Relaxed structures: Pm-3m TbZn(110) on P63mc AlN(11-20)

3 cells of TbZn(110) on 2 of AlN(11-20), with [1-10] along [0001]; the film is strained by +1.0% and −0.9% in the plane and −0.1% along its normal. The learned potential PET-MAD placed the film on the substrate, for up to three pairs of terminations. DFT then relaxed up to 6 Å on each side of the interface, with the rest of the substrate held and the rest of the film rigid, and the same atoms of each slab alone.

The interface (48 Al, 48 N, 15 Tb and 15 Zn atoms), relaxed in r2SCAN+rVV10:
126
Lattice="4.9718 0 0 0 10.7442 0 0 0 43.2" pbc="T T F"
N 3.107 0.896 6.979
N 0.623 4.478 6.98
N 3.107 6.269 6.979
N 0.623 9.85 6.98
Al 2.385 4.64 7.147
Al 2.385 10.012 7.147
Al 4.869 0.734 7.15
Al 4.869 6.106 7.15
N 0.591 1.79 8.5
Al 2.488 1.804 8.462
Al 0.001 3.568 8.461
N 3.077 3.582 8.498
N 0.591 7.162 8.5
Al 2.488 7.176 8.462
Al 0.001 8.94 8.461
N 3.077 8.954 8.498
N 3.063 0.905 10.055
Al 4.963 0.891 10.074
N 0.577 4.468 10.055
Al 2.478 4.482 10.073
N 3.063 6.277 10.055
Al 4.963 6.263 10.074
N 0.577 9.84 10.055
Al 2.478 9.854 10.073
N 0.582 1.79 11.608
Al 2.478 1.794 11.61
N 3.068 3.582 11.607
Al 4.963 3.579 11.609
N 0.582 7.162 11.608
Al 2.478 7.166 11.61
N 3.068 8.954 11.607
Al 4.963 8.951 11.609
N 3.066 0.895 13.156
Al 4.963 0.895 13.156
N 0.58 4.477 13.156
Al 2.478 4.477 13.156
N 3.066 6.267 13.156
Al 4.963 6.267 13.156
N 0.58 9.849 13.156
Al 2.478 9.849 13.156
N 0.58 1.791 14.707
Al 2.478 1.791 14.707
N 3.066 3.581 14.707
Al 4.963 3.581 14.707
N 0.58 7.163 14.707
Al 2.478 7.163 14.707
N 3.066 8.954 14.707
Al 4.963 8.954 14.707
N 3.066 0.895 16.258
Al 4.963 0.895 16.258
N 0.58 4.477 16.258
Al 2.478 4.477 16.258
N 3.066 6.267 16.258
Al 4.963 6.267 16.258
N 0.58 9.849 16.258
Al 2.478 9.849 16.258
N 0.58 1.791 17.808
Al 2.478 1.791 17.808
N 3.066 3.581 17.808
Al 4.963 3.581 17.808
N 0.58 7.163 17.808
Al 2.478 7.163 17.808
N 3.066 8.954 17.808
Al 4.963 8.954 17.808
N 0.579 4.474 19.348
Al 4.958 6.268 19.347
N 3.064 0.899 19.367
Al 4.963 0.895 19.373
Al 2.476 4.474 19.367
N 3.062 6.266 19.358
N 0.578 9.853 19.361
Al 2.477 9.851 19.369
N 0.574 1.772 20.942
Al 2.473 1.779 20.929
N 3.068 3.57 20.921
Al 4.962 3.558 20.88
N 0.572 7.184 20.872
Al 2.465 7.174 20.904
N 3.063 8.968 20.929
Al 4.962 8.973 20.921
N 0.604 4.499 22.369
N 3.05 6.26 22.442
Al 4.934 6.266 22.39
N 3.057 0.898 22.502
Al 2.494 4.481 22.481
Al 2.49 9.839 22.52
N 0.595 9.869 22.492
Al 4.954 0.915 22.551
Al 0.049 3.685 23.911
N 0.536 7.106 23.898
Al 2.427 1.838 24.009
Al 2.378 7.136 24.005
Al 0.034 8.857 23.966
N 3.111 8.902 24.032
N 0.54 1.888 24.075
N 3.111 3.61 24.074
Zn 1.958 4.751 25.613
Tb 4.655 6.419 25.94
Tb 3.381 10.034 26.026
Zn 1.194 1.042 26.086
Tb 4.021 2.856 26.353
Zn 0.86 9.033 26.568
Tb 1.749 7.027 28.596
Tb 1.618 3.472 28.69
Zn 4.183 5.153 28.741
Zn 4.207 8.695 28.714
Tb 1.545 10.688 28.821
Zn 4.056 1.551 28.921
Zn 1.603 1.521 31.248
Tb 4.089 3.312 31.248
Zn 1.603 5.102 31.248
Tb 4.089 6.893 31.248
Zn 1.603 8.684 31.248
Tb 4.089 10.475 31.248
Tb 1.605 3.309 33.731
Tb 1.605 6.891 33.731
Tb 1.605 10.472 33.731
Zn 4.095 1.521 33.817
Zn 4.095 5.102 33.817
Zn 4.095 8.684 33.817
Zn 1.604 1.519 36.156
Zn 1.604 5.1 36.156
Zn 1.604 8.682 36.156
Tb 4.092 3.309 36.266
Tb 4.092 6.891 36.266
Tb 4.092 10.472 36.266

The strained slab of Pm-3m TbZn(110) alone (15 Tb and 15 Zn atoms), relaxed in r2SCAN+rVV10:
30
Lattice="4.9718 0 0 0 10.7442 0 0 0 23.04" pbc="T T F"
Zn 1.542 1.527 6.633
Tb 4.029 3.318 6.59
Zn 1.542 5.108 6.633
Tb 4.029 6.899 6.59
Zn 1.542 8.69 6.633
Tb 4.029 10.48 6.59
Zn 4.03 1.527 8.976
Tb 1.543 3.317 9.05
Zn 4.03 5.108 8.976
Tb 1.543 6.898 9.05
Zn 4.03 8.689 8.976
Tb 1.543 10.48 9.05
Zn 1.541 1.527 11.518
Tb 4.027 3.318 11.518
Zn 1.541 5.109 11.518
Tb 4.027 6.899 11.518
Zn 1.541 8.69 11.518
Tb 4.027 10.481 11.518
Tb 1.543 3.316 14.001
Tb 1.543 6.897 14.001
Tb 1.543 10.479 14.001
Zn 4.033 1.527 14.087
Zn 4.033 5.109 14.087
Zn 4.033 8.69 14.087
Zn 1.542 1.525 16.426
Zn 1.542 5.107 16.426
Zn 1.542 8.688 16.426
Tb 4.03 3.316 16.536
Tb 4.03 6.897 16.536
Tb 4.03 10.478 16.536
